Relaxed crystal structures

PbF2 (P63/mmc), relaxed in r2SCAN:
{"group": "P6_3/mmc", "cell": {"a": 4.2, "c": 5.838}, "sites": [["Pb", "2c", "1/3", "2/3", 0.25], ["F", "2a", 0, 0, 0], ["F", "2d", "1/3", "2/3", 0.75]]}

PbF2 (P42/mnm), relaxed in r2SCAN:
{"group": "P4_2/mnm", "cell": {"a": 5.578, "c": 3.941}, "sites": [["Pb", "2a", 0, 0, 0], ["F", "4f", 0.3093, 0.3093, 0]]}

PbF2 (I4/mmm), relaxed in r2SCAN:
{"group": "I4/mmm", "cell": {"a": 3.427, "c": 7.483}, "sites": [["Pb", "2a", 0, 0, 0], ["F", "4e", 0, 0, 0.3392]]}

PbF2 (P41212), relaxed in r2SCAN:
{"group": "P4_12_12", "cell": {"a": 5.127, "c": 8.12}, "sites": [["Pb", "4a", -0.0393, -0.0393, 0], ["F", "8b", 0.1334, 0.2405, 0.1941]]}

PbF2 (I41/amd), relaxed in r2SCAN:
{"group": "I4_1/amd", "origin": 1, "cell": {"a": 4.658, "c": 12.967}, "sites": [["Pb", "4a", 0, 0, 0], ["F", "8e", 0, 0, 0.1942]]}
